Relaxed surfaces of In13Se21Bi2 (R-3)

Miller indices refer to the conventional cell with roughly a = 10.5 Å, c = 32.0 Å. A slab's termination, or an adsorbate's site, needn't be the most stable one. Unless it was free, the lattice is the bulk crystal's, which may come from another functional.

A (0001) slab (8 Bi, 52 In and 84 Se atoms), relaxed in r2SCAN+rVV10:
144
Lattice="10.5842 0 0 0 18.3323 0 0 0 34.0255" pbc="T T F"
In 0.02 18.33 6.896
Se 4.601 0.888 8.892
Se 0.754 2.165 8.93
Se 7.535 3.534 8.89
Se 3.752 4.753 8.915
Se 6.808 7.401 8.885
Se 2.983 8.722 8.889
Se 9.852 10.043 8.905
Se 6.036 11.381 8.892
Se 2.22 12.695 8.906
Se 9.055 13.927 8.881
Se 1.517 16.602 8.937
Se 8.339 17.893 8.928
Se 10.572 6.109 9.067
Se 5.296 15.277 9.052
In 8.338 11.744 10.24
In 6.822 1.407 10.282
In 3.105 2.565 10.295
In 9.742 3.925 10.33
In 5.984 5.233 10.253
In 2.309 6.515 10.3
In 9.055 7.92 10.29
Bi 5.278 9.169 10.327
In 1.517 10.527 10.257
In 4.457 13.075 10.297
In 0.666 14.36 10.289
In 7.605 15.629 10.326
In 3.85 17.105 10.331
Bi 0.006 18.328 10.527
Se 1.607 4.181 12.11
Se 8.088 5.659 12.137
Se 0.855 8.469 12.122
Se 10.571 12.198 12.143
Se 6.931 13.335 12.132
Se 2.817 14.833 12.105
Se 6.154 17.649 12.114
Se 2.489 0.441 12.212
Se 8.97 1.936 12.214
Se 5.3 3.066 12.152
Se 4.398 6.821 12.223
Se 7.758 9.546 12.226
Se 3.697 11.101 12.223
Se 9.723 15.959 12.21
Bi 10.581 6.112 13.643
Bi 5.29 15.271 13.634
In 4.637 0.934 14.02
In 0.891 2.137 13.986
In 7.471 3.557 14.04
In 3.783 4.718 14.001
In 6.701 7.358 13.971
In 3 8.852 13.967
In 9.896 10.081 14.003
In 6.149 11.295 13.978
In 2.175 12.687 13.99
In 9.069 13.839 14.026
In 1.404 16.483 13.981
In 8.301 18.03 13.988
Se 5.278 9.164 15.319
Se 3.792 16.98 15.348
Se 0.011 18.329 15.314
Se 6.826 1.377 15.443
Se 3.081 2.59 15.429
Se 9.86 3.948 15.367
Se 5.982 5.243 15.434
Se 2.224 6.559 15.362
Se 9.077 7.813 15.365
Se 1.515 10.523 15.418
Se 8.344 11.72 15.436
Se 4.558 13.126 15.356
Se 0.698 14.361 15.427
Se 7.524 15.721 15.352
In 10.579 6.108 17.019
In 5.297 15.28 17.007
Se 2.211 0.465 18.597
Se 9.05 1.679 18.582
Se 4.594 7.027 18.598
Se 7.532 9.667 18.589
Se 3.777 10.864 18.608
Se 9.895 16.145 18.592
Se 5.281 3.058 18.712
Se 1.5 4.407 18.678
Se 8.352 5.667 18.673
Se 0.734 8.262 18.669
Se 0.014 12.223 18.707
Se 6.799 13.575 18.66
Se 3.068 14.829 18.664
Se 6.016 17.44 18.659
In 4.401 0.918 20.04
In 0.655 2.121 20.005
In 7.575 3.357 20.038
In 3.888 4.904 20.044
In 6.807 7.549 19.999
In 3.117 8.701 20.035
In 9.727 10.093 20.048
In 5.981 11.307 20.022
In 1.509 16.669 20.024
In 8.406 17.83 19.986
In 2.292 12.535 20.059
In 9.176 14.029 20.054
Bi 0.002 6.116 20.391
Bi 5.295 15.276 20.383
Se 6.906 1.119 21.811
Se 2.804 2.614 21.813
Se 6.153 5.429 21.815
Se 1.595 10.287 21.802
Se 8.118 11.841 21.8
Se 0.895 14.567 21.803
Se 9.722 3.738 21.912
Se 2.476 6.555 21.92
Se 8.945 8.053 21.894
Se 5.306 9.189 21.882
Se 4.438 12.919 21.904
Se 7.788 15.729 21.889
Se 3.685 17.207 21.916
Se 10.576 18.322 21.873
Bi 5.286 3.06 23.499
In 2.187 0.49 23.731
In 9.054 1.648 23.744
In 1.442 4.282 23.694
In 8.271 5.758 23.699
In 4.626 7.028 23.736
In 0.835 8.312 23.729
Bi 0.014 12.219 23.698
In 6.821 13.468 23.735
In 2.983 14.873 23.725
In 6.135 17.462 23.695
In 7.538 9.644 23.785
In 3.775 10.861 23.769
In 9.892 16.155 23.773
Se 10.58 6.111 24.974
Se 5.304 15.278 24.958
Se 4.538 0.89 25.096
Se 0.692 2.168 25.133
Se 7.537 3.494 25.097
Se 3.775 4.786 25.089
Se 6.821 7.46 25.144
Se 3.072 8.693 25.12
Se 9.84 10.006 25.134
Se 6.024 11.345 25.121
Se 2.31 12.666 25.136
Se 9.068 13.987 25.14
Se 1.54 16.635 25.111
Se 8.341 17.854 25.136
In 5.273 3.058 27.129
